Relaxed structures: amorphous La17Te83 oxide

A learned potential made each cell by melting and quenching, and DFT then relaxed it at 0 K.

A cell of the glass, with its volume free (La6O65Te28), relaxed in r2SCAN+rVV10:
99
Lattice="11.8417 0 0 0 11.8417 0 0 0 11.8417" pbc="T T T"
Te 9.656 10.782 0.126
O 9.7 3.248 0.239
O 7.021 4.148 0.239
O 4.259 4.734 0.178
O 11.694 10.261 0.193
O 3.978 7.347 0.42
Te 4.153 9.532 0.464
O 4.166 11.573 0.503
O 9.281 5.958 0.914
O 6.442 6.543 1.011
O 0.65 7.651 1.066
O 9.471 8.8 1.221
O 4.601 2.072 1.494
Te 0.926 9.434 1.552
O 5.49 9.741 1.742
O 2.471 3.912 1.819
Te 7.775 5.426 1.813
Te 5.403 0.235 1.915
Te 10.567 1.876 1.988
O 11.649 3.453 2.193
Te 4.341 3.76 2.317
O 8.995 2.668 2.811
O 8.037 7.136 2.95
Te 9.998 8.003 2.87
O 11.484 9.49 2.936
O 3.175 8.7 3.265
O 11.504 1.077 3.36
O 5.351 6.888 3.433
O 4.372 11.821 3.413
Te 1.251 3.183 3.538
Te 3.324 6.873 3.646
O 6.383 1.992 3.705
Te 6.534 8.327 3.74
O 1.133 5.021 3.901
O 3.67 3.242 4.004
O 8.47 0.244 4.073
O 9.285 9.072 4.223
Te 8.047 2.26 4.488
O 1.324 7.429 4.49
O 1.565 11.111 4.549
O 7.541 4.229 4.586
Te 11.615 11.081 5.068
O 11.66 3.148 5.242
La 4.337 1.386 5.346
O 5.162 9.162 5.291
O 7.187 7.625 5.385
Te 7.709 10.976 5.449
O 3.611 6.831 5.493
O 10.824 6.556 5.568
La 2.648 9.335 5.619
Te 0.761 6.077 5.672
O 2.261 2.402 6.19
Te 6.507 4.742 6.155
O 0.06 9.616 6.248
O 6.736 0.546 6.264
O 5.529 3.118 6.435
O 9.265 10.851 6.524
O 0.129 0.517 6.595
La 9.454 8.221 6.553
Te 0.523 2.373 6.8
Te 5.759 8.23 6.882
O 3.595 11.477 6.89
O 1.478 7.476 7.295
O 7.102 9.474 7.331
O 7.728 4.013 7.424
O 8.043 6.622 7.605
O 4.207 9.186 7.872
O 9.667 1.596 8.04
O 5.326 5.65 7.971
La 6.918 1.89 8.296
Te 3.684 4.88 8.461
O 10.759 8.075 8.533
Te 0.728 8.502 8.685
Te 3.856 10.988 8.672
Te 9.965 11.748 8.686
O 3.81 1.264 8.93
O 8.088 11.562 8.964
O 5.71 11.329 9.073
Te 7.757 5.658 9.164
O 4.905 3.618 9.371
O 9.663 5.185 9.528
O 3.447 6.123 9.855
Te 7.057 10.077 9.922
O 8.368 2.883 10.016
O 2.433 3.589 9.962
O 8.05 7.187 10.234
O 0.878 7.375 10.164
Te 10.46 3.609 10.373
Te 3.877 2.39 10.476
O 9.554 9.616 10.519
O 10.128 0.391 10.641
O 6.085 1.842 10.679
O 5.253 9.313 10.788
La 10.239 7.308 11.062
O 11.605 4.916 11.15
Te 5.226 6.225 11.363
O 7.509 10.996 11.527
Te 7.616 2.399 11.695
La 1.853 5.651 11.674

A cell of the glass, with its volume free (La6O67Te29), relaxed in r2SCAN+rVV10:
102
Lattice="11.9694 0 0 0 11.9694 0 0 0 11.9694" pbc="T T T"
O 2.808 4.652 0.058
Te 7.691 0.836 0.159
O 9.693 6.478 0.333
La 11.742 7.882 0.436
O 0.272 5.367 0.56
Te 10.41 11.302 0.554
O 0.353 0.146 0.736
O 4.661 2.774 0.705
O 2.229 7.07 0.857
O 5.848 0.237 0.998
La 10.308 3.906 0.961
O 6.575 9.146 1.247
O 3.108 0.572 1.426
O 1.072 2.842 1.354
Te 1.913 5.366 1.623
O 1.285 9.59 1.575
Te 4.699 1.408 1.963
La 7.811 7.203 1.99
O 8.402 0.407 2.084
O 3.958 9.676 2.094
Te 0.715 1.257 2.255
O 4.154 5.735 2.268
O 10.838 1.806 2.371
O 9.946 8.252 2.468
O 8.366 2.989 2.81
O 0.408 7.011 2.789
Te 5.793 9.911 2.799
O 9.476 5.353 2.958
Te 2.277 9.276 3.126
O 6.761 5.33 3.176
Te 9.127 1.215 3.619
O 6.211 8.317 3.687
O 2.04 10.984 3.78
O 9.992 11.257 3.803
Te 10.946 7.501 3.875
Te 4.8 5.747 3.992
Te 8.24 4.48 4.093
O 7.297 0.686 4.45
O 4.864 3.856 4.44
O 11.76 9.155 4.421
O 2.852 5.345 4.675
O 4.459 10.14 4.779
Te 2.951 3.495 5.071
O 8.514 6.565 5.18
Te 10.489 10.533 5.47
O 0.997 3.714 5.621
O 10.335 3.98 5.879
O 7.004 10.39 5.893
O 11.925 11.581 5.873
La 2.432 11.282 6.073
O 4.023 1.319 6.249
O 2.485 8.77 6.226
Te 5.418 9.385 6.208
Te 7.39 0.424 6.318
O 8.096 2.475 6.294
Te 11.934 5.124 6.298
O 9.207 11.966 6.478
O 6.236 5.899 6.679
O 3.373 3.804 6.939
Te 8.183 6.756 6.991
O 1.54 6.193 7.264
O 10.145 7.473 7.418
O 4.523 10.546 7.415
Te 9.346 3.195 7.51
O 1.657 1.23 7.578
O 8.718 5.051 7.681
Te 1.565 8.074 7.674
Te 3.75 2.159 7.912
O 5.671 2.745 8.129
O 11.718 4.39 8.075
O 1.33 10.582 8.224
Te 5.181 6.016 8.258
O 5.843 7.633 8.837
O 3.087 7.884 8.772
O 6.908 10.551 8.819
Te 0.757 0.248 8.922
Te 10.354 8.617 8.989
Te 5.493 11.707 9.045
O 8.142 2.889 9.12
O 6.415 5.099 9.396
O 8.697 8.338 9.757
Te 6.422 3.147 9.878
Te 0.335 4.871 9.889
O 4.018 3.504 10.016
O 11.233 7.319 9.995
O 1.259 3.224 10.12
O 2.088 0.32 10.233
O 6.536 0.934 10.26
O 10.691 4.258 10.528
O 4.728 10.809 10.481
Te 2.964 7.325 10.821
La 6.566 9.047 10.754
Te 8.57 5.881 10.87
O 1.603 8.624 10.879
O 11.041 10.131 11.217
Te 2.88 2.864 11.358
O 4.256 8.471 11.424
O 9.868 0.956 11.691
O 7.167 6.874 11.688
La 2.743 10.626 11.807
O 8.111 11.031 11.778
O 8.245 4.298 11.858

A cell of the glass, with its volume free (La6O67Te29), relaxed in r2SCAN+rVV10:
102
Lattice="11.7238 0 0 0 11.7238 0 0 0 11.7238" pbc="T T T"
O 2.892 1.629 0.343
Te 7.134 8.691 0.368
O 1.4 11.019 0.446
Te 7.079 3.283 0.485
O 2.304 5.935 0.611
O 4.316 9.811 0.564
O 9.339 11.314 0.802
O 5.281 3.332 0.878
O 8.796 8.266 1.083
Te 9.671 1.429 1.504
O 7.675 1.726 1.534
O 6.657 6.755 1.548
O 11.708 5.911 1.693
O 3.79 7.64 1.869
O 4.95 0.573 2.032
O 10.226 3.516 1.968
O 6.451 9.411 2.063
O 1.125 2.65 2.223
La 9.119 6.052 2.176
La 3.507 2.731 2.386
Te 2.092 6.627 2.436
Te 4.569 9.342 2.497
O 7.49 4.151 2.591
O 2.823 5.04 3.072
Te 11.591 3.545 3.311
Te 5.843 6.345 3.273
Te 6.271 0.693 3.384
Te 9.953 9.459 3.559
O 9.973 11.341 3.573
O 0.116 9.395 3.73
O 5.645 2.425 3.812
O 5.316 8.09 3.923
O 10.326 7.013 4.021
Te 1.188 11.126 3.957
O 7.501 6.394 4.117
O 2.68 1.081 4.278
O 8.259 1.942 4.434
O 11.137 2.07 4.366
O 9.484 4.482 4.377
O 2.559 9.855 4.421
Te 7.672 3.723 4.454
O 2.639 7.138 4.816
O 5.164 11.627 4.785
O 9.325 9.559 5.349
O 5.089 5.568 5.499
O 0.508 11.511 5.615
Te 10.03 6.161 5.681
La 9.786 0.551 5.802
Te 3.883 1.142 5.777
Te 3.114 8.632 5.932
Te 3.334 5.331 5.974
O 0.027 5.446 5.97
Te 0.314 3.228 6.625
O 10.875 7.79 6.643
O 3.367 11.372 6.758
O 6.1 1.164 6.936
O 1.671 8.965 7.048
O 7.98 10.959 7.017
O 10.088 3.654 7.053
O 3.17 6.757 7.241
O 2.226 2.016 7.315
Te 9.58 9.062 7.334
Te 6.196 10.902 7.426
O 3.957 4.096 7.536
O 10.656 10.549 7.492
O 11.334 1.636 7.555
O 7.868 6.572 7.983
Te 6.108 7.25 7.968
La 1.229 11.312 8.036
O 1.036 4.19 8.139
O 8.572 1.726 8.327
La 0.857 6.913 8.333
O 6.461 8.998 8.602
Te 6.352 2.119 8.668
Te 2.835 3.148 8.778
O 10.482 5.624 8.793
Te 9.89 2.94 8.863
O 6.37 0.126 9.144
O 10.546 8.279 9.096
O 4.461 1.875 9.161
O 8.388 4.193 9.446
O 5.639 6.384 9.6
O 1.355 1.164 9.847
O 2.804 5.369 9.757
Te 8.971 6.008 9.769
O 1 9.391 9.794
O 3.267 10.664 10.075
O 3.435 7.933 10.164
O 10.731 11.094 10.25
O 8.826 9.481 10.464
O 0.432 6.908 10.722
Te 10.929 9.238 10.7
Te 8.664 11.383 10.714
O 6.701 1.991 10.773
Te 3.979 6.256 10.858
Te 2.497 9.413 11.226
La 4.856 0.273 11.298
O 9.63 2.031 11.471
O 9.953 5.469 11.509
Te 0.233 5.312 11.634
O 6.986 10.689 11.624
Te 1.111 1.101 11.683

A cell of the glass, with its volume free (La6O67Te29), relaxed in r2SCAN+rVV10:
102
Lattice="11.8989 0 0 0 11.8989 0 0 0 11.8989" pbc="T T T"
Te 8.058 7.448 0.035
O 10.784 1.648 0.254
O 4.018 1.001 0.581
O 1.309 6.42 0.76
O 8.683 11.781 0.751
O 1.577 2.17 0.915
O 9.699 7.673 1.099
O 3.766 3.758 1.2
O 6.016 11.325 1.5
O 2.382 8.976 1.627
Te 3.12 7.268 1.757
O 6.293 3.416 1.926
Te 7.684 10.625 1.866
Te 10.29 1.058 1.984
O 8.948 2.283 2.135
O 4.917 8.191 2.076
Te 0.991 3.495 2.448
Te 8.022 4.322 2.483
La 3.931 10.52 2.56
Te 4.593 2.912 2.79
O 10.023 5.33 2.818
O 11.624 2.2 2.985
Te 9.952 7.188 3.021
O 11.734 7.628 3.119
O 7.166 5.798 3.337
O 2.469 2.745 3.377
O 1.723 11.499 3.449
Te 6.413 8.059 3.521
O 8.124 11.601 3.451
O 10.338 10.208 3.84
O 5.824 9.84 3.907
O 4.679 4.241 4.056
O 7.92 3.502 4.244
O 0.684 4.497 4.25
O 3.042 8.925 4.353
La 0.612 9.405 4.515
O 4.112 0.101 4.632
O 5.23 7.079 4.654
Te 7.113 1.613 4.759
O 2.508 6.44 4.772
Te 2.278 0.565 4.953
Te 9.26 10.987 5.165
O 8.89 1.135 5.335
O 7.523 8.409 5.272
Te 2.089 4.691 5.518
O 8.967 6.263 5.509
La 6.515 5.009 5.677
Te 3.601 7.741 5.709
O 10.984 11.575 5.946
O 6.655 11.858 6.034
O 1.86 11.022 6.071
O 6.334 2.565 6.183
O 11.265 8.131 6.187
Te 5.236 10.645 6.179
Te 10.081 4.777 6.586
O 4.163 5.462 6.657
Te 8.683 7.746 6.688
O 1.071 5.529 6.853
O 1.856 8.433 6.917
O 8.431 4.099 7.018
O 4.285 11.734 7.402
Te 10.617 0.844 7.594
O 7.271 6.87 7.646
Te 0.316 7.463 7.666
O 6.299 9.802 7.695
O 10.05 6.301 7.783
O 9.307 11.466 7.998
O 3.707 3.24 8.15
O 10.994 3.828 8.155
O 4.518 7.493 8.307
La 5.452 1.704 8.368
O 6.064 4.505 8.377
La 2.208 10.601 8.365
O 0.343 0.27 8.459
Te 4.218 5.009 8.491
O 11.778 9.233 8.818
Te 5.701 8.609 9.131
Te 7.688 5.441 9.407
O 4.209 9.777 9.625
O 10.285 1.334 9.696
O 7.545 1.842 9.678
O 3.379 0.452 9.91
Te 10.972 4.076 10.028
O 1.645 7.8 10.108
O 0.108 5.624 10.2
La 8.502 11.389 10.184
O 0.498 2.875 10.266
O 6.433 6.511 10.279
O 6.018 11.74 10.395
O 9.035 6.669 10.531
Te 11.877 0.848 10.649
O 5.205 2.828 10.687
Te 0.122 9.232 10.749
O 1.55 10.41 10.705
O 10.857 10.912 10.845
Te 2.028 6.172 10.956
O 7.611 4.247 11.128
Te 4.35 11.237 11.07
O 8.023 9.197 11.278
Te 6.938 2.495 11.361
Te 3.126 2.494 11.726
O 3.673 7.033 11.836

A cell of the glass, with its volume free (La6O67Te29), relaxed in r2SCAN+rVV10:
102
Lattice="11.9775 0 0 0 11.9775 0 0 0 11.9775" pbc="T T T"
O 2.495 3.737 0.07
O 6.279 10.952 0.318
Te 0.314 8.521 0.37
O 11.19 10.05 0.365
O 11.933 2.503 0.584
Te 3.85 6.933 0.778
Te 0.74 4.22 0.983
O 3.888 0.262 1.069
La 0.185 0.162 1.421
O 8.509 3.238 1.368
O 4.561 5.34 1.427
O 9.768 0.57 1.558
O 10.766 4.741 1.708
O 2.218 6.942 1.651
O 11.412 7.522 1.681
O 8.667 7.268 1.79
La 7.08 5.423 1.866
O 1.324 9.754 1.876
Te 5.359 11.695 2.083
O 4.795 9.956 2.487
Te 10.091 3.472 2.92
O 5.895 7.255 2.906
Te 9.834 8.166 2.909
O 1.671 1.23 2.982
Te 3.706 3.98 3.122
Te 9.012 11.797 3.117
O 5.596 3.847 3.223
Te 2.374 9.075 3.335
Te 6.712 8.821 3.422
O 8.643 4.466 3.557
O 8.223 1.366 3.74
O 4.479 0.458 3.754
O 10.789 11.945 3.945
Te 0.341 5.989 3.975
O 10.59 6.878 4.122
O 3.321 5.437 4.228
O 0.959 8.201 4.237
O 2.197 10.706 4.246
O 11.327 4.291 4.309
O 8.312 8.071 4.289
Te 2.711 0.813 4.445
O 3.433 2.735 4.637
La 6.922 2.919 4.922
O 5.953 9.017 5.135
O 8.53 10.96 5.206
O 7.194 5.438 5.389
O 0.608 6.013 5.816
O 10.929 9.866 5.824
Te 10.804 11.695 5.995
O 8.862 3.445 6.178
Te 9.107 5.289 6.201
Te 4.777 10.314 6.385
O 0.635 0.045 6.479
Te 3.004 5.257 6.535
O 5.856 1.811 6.569
O 5.01 4.879 6.553
O 3.12 7.115 6.562
La 0.411 8.297 6.711
Te 8.037 9.973 6.714
Te 6.231 6.371 6.829
O 6.474 11.107 6.86
Te 11.493 3.156 7.097
O 2.281 9.739 7.301
O 3.962 11.958 7.5
Te 4.347 1.838 7.585
O 10.569 4.747 7.642
O 7.909 5.767 7.715
O 5.028 9.073 7.696
O 9.083 10.925 7.918
O 1.076 3.537 7.963
O 10.419 7.764 8.158
Te 1.595 11.141 8.364
O 10.729 1.984 8.458
O 3.264 5.385 8.467
O 11.943 10.25 8.581
O 5.687 6.407 8.863
O 0.95 7.111 8.929
La 3.477 7.882 8.978
O 5.435 1.89 9.195
Te 11.181 6.645 9.457
O 2.881 2.425 9.798
O 2.388 9.996 9.875
Te 6.331 4.929 9.983
La 10.089 10.265 10.016
Te 2.511 4.517 10.203
Te 11.337 2.247 10.336
O 4.072 0.054 10.354
O 7.855 9.651 10.383
O 4.567 4.209 10.471
O 4.995 9.017 10.619
O 10.86 0.526 10.805
Te 4.399 1.939 10.842
O 9.607 3.01 10.787
O 10.962 8.024 10.814
O 3.165 6.402 11.02
O 6.794 3.044 11.378
O 0.287 5.167 11.442
O 6.623 5.983 11.465
Te 3.141 10.84 11.518
Te 6.558 9.178 11.612
O 1.622 11.899 11.612
Te 8.3 2.081 11.905

A cell of the glass, with its volume free (La6O67Te29), relaxed in r2SCAN+rVV10:
102
Lattice="11.8362 0 0 0 11.8362 0 0 0 11.8362" pbc="T T T"
O 10.157 7.986 0.119
Te 5.414 4.891 0.244
O 7.098 2.252 0.32
Te 4.104 9.571 0.406
O 4.398 11.405 0.427
O 3.72 5.658 0.451
O 6.099 9.385 0.637
O 4.204 2.156 0.836
O 2.233 10.163 0.944
O 0.94 7.917 1.188
O 11.343 10.196 1.15
La 2.412 0.689 1.514
O 6.568 6.46 1.583
O 7.418 11.683 1.551
O 8.448 9.144 1.708
La 9.875 4.161 1.786
Te 10.994 8.041 1.828
La 1.779 5.808 1.892
O 11.198 6.127 1.98
Te 7.219 1.93 2.154
O 9.105 1.805 2.331
O 0.521 3.681 2.28
O 4.255 9.145 2.294
Te 6.943 10.021 2.294
O 7.458 3.923 2.464
O 0.013 1.119 2.848
O 8.792 6.057 3.176
Te 10.357 0.078 3.288
O 2.485 2.224 3.339
Te 6.932 5.78 3.308
O 2.778 11.25 3.482
Te 2.762 9.397 3.566
O 3.402 6.624 3.654
Te 0.845 2.872 3.951
O 6.965 7.824 4.001
O 4.478 4.153 4.095
O 10.422 4.099 4.288
O 11.588 10.632 4.291
O 1.686 4.721 4.393
O 0.567 7.924 4.404
Te 4.655 2.126 4.58
O 9.968 0.983 4.926
Te 10.96 8.925 4.947
Te 3.377 5.386 5.025
O 8.454 10.558 5.011
Te 9.876 5.68 5.081
O 3.834 9.361 5.141
O 5.059 0.069 5.307
O 6.344 2.495 5.374
O 8.106 5.163 5.615
Te 6.812 8.588 5.71
O 3.491 2.469 6.004
Te 8.657 0.136 6.228
O 5.764 7.032 6.392
Te 3.799 11.085 6.406
O 8.377 7.974 6.511
Te 7.572 3.45 6.733
O 10.704 5.32 6.846
O 11.486 9.078 6.758
O 5.908 4.416 7.1
O 10.063 11.331 7.285
O 4.843 9.886 7.515
O 1.774 1.157 7.652
O 7.504 10.56 7.67
O 4.452 0.611 7.877
Te 11.63 4.019 7.94
Te 6.032 6.118 8.073
Te 1.251 8.396 8.101
Te 3.29 2.086 8.16
O 10.152 2.533 8.152
O 4.134 6.081 8.24
O 1.422 5.406 8.319
O 7.377 2.091 8.449
O 8.194 4.472 8.352
La 9.488 9.033 8.35
O 1.39 10.144 8.707
La 11.771 0.401 8.826
O 11.56 7.924 9.031
Te 6.157 10.334 8.95
O 6.464 8.514 9.204
O 10.678 4.681 9.416
Te 8.75 2.934 9.496
O 0.738 2.71 9.585
Te 2.743 5.704 9.651
O 9.165 7.152 9.693
O 2.327 7.527 9.802
O 9.364 0.835 9.944
O 3.311 1.564 10.124
O 10.672 10.432 10.248
O 8.076 10.161 10.435
O 5.073 3.606 10.527
Te 10.576 6.314 10.657
O 5.985 6.102 10.775
Te 5.047 1.734 11.064
O 0.852 0.049 11.255
Te 9.304 11.331 11.267
Te 0.795 2.96 11.461
O 1.141 4.82 11.458
Te 0.675 10 11.513
La 7.665 7.673 11.554
O 9.212 5.455 11.665
O 10.818 2.911 11.759
